Relaxed point defects in WLu2O6 (P321)

Each is one defect in a periodic cell, named by the atoms that it adds and removes. Nearby atoms may have rearranged, and its site needn't be the most stable one. Unless it was free, the lattice is the bulk crystal's, which may come from another functional.

One O vacancy (Lu18O53W9), relaxed in r2SCAN:
80
Lattice="8.9311 0 -5.0275 -4.4655 7.7345 -5.0275 4.4655 7.7345 5.0275" pbc="T T T"
W 4.474 7.756 -10.033
Lu 5.746 5.528 -7.537
Lu 1.917 7.723 -7.537
Lu 5.718 9.973 -7.547
O 7.495 4.558 -6.463
O 5.691 11.957 -6.45
O 4.407 4.125 -6.426
O 0.203 6.698 -6.447
O 1.343 9.53 -6.415
O 7.576 9.506 -6.417
O 3.23 6.752 -6.135
O 5.941 7.159 -6.132
O 4.245 9.29 -6.131
Lu 7.222 2.933 -4.99
Lu 2.752 4.826 -5.014
Lu -1.095 7.747 -5.013
W 4.471 7.72 -5.045
Lu 7.834 7.743 -5.013
Lu 2.758 10.638 -5.042
Lu 7.252 12.568 -5.024
O 4.307 6.132 -4
O 3.208 8.669 -3.966
O 7.684 0.979 -3.907
O -2.998 8.327 -3.909
O 5.906 8.319 -3.916
O 8.704 13.922 -3.912
O 4.701 1 -3.614
O 2.977 3.145 -3.622
O 8.848 3.624 -3.605
O -1.329 6.038 -3.587
O 1.435 5.966 -3.593
O 7.529 6.035 -3.564
O 0.231 8.753 -3.563
O 9.211 8.759 -3.637
O -1.471 10.904 -3.61
O 7.466 10.894 -3.596
O 1.246 11.283 -3.59
O 4.392 11.29 -3.618
O 10.186 11.288 -3.601
O 5.849 13.615 -3.615
O 5.679 3.569 -3.546
Lu 1.122 2.135 -2.659
Lu 10.933 7.77 -2.58
W 4.396 2.544 -2.485
W 0.032 5.19 -2.513
W 8.909 5.214 -2.501
Lu 5.655 5.5 -2.455
Lu 1.97 7.78 -2.46
Lu 5.721 9.931 -2.507
W -0.004 10.321 -2.486
W 8.934 10.302 -2.505
W 4.453 12.874 -2.52
Lu 1.265 13.29 -2.547
O 3.049 1.692 -1.464
O 1.243 4.154 -1.473
O 7.434 4.623 -1.385
O 0.281 6.734 -1.381
O 9.174 6.765 -1.442
O 7.593 9.403 -1.446
O 1.37 9.6 -1.358
O 10.341 9.565 -1.418
O -0.07 11.924 -1.425
O 5.7 11.887 -1.424
O 2.982 12.288 -1.432
O 4.387 4.071 -1.346
O 3.494 6.607 -1.32
O 4.117 9.165 -1.19
O 12.153 6.809 -1.086
O 1.448 14.857 -1.073
O -0.163 1.609 -1.004
Lu 2.728 4.766 -0.009
W 4.387 7.679 -0.049
Lu 7.868 7.754 0.047
Lu 2.801 10.667 0.031
O 5.981 8.233 1.003
O 4.168 6.164 1.065
O 3.558 8.912 1.333
O 4.469 11.439 1.304
O 1.362 5.924 1.381
O 7.602 5.971 1.393
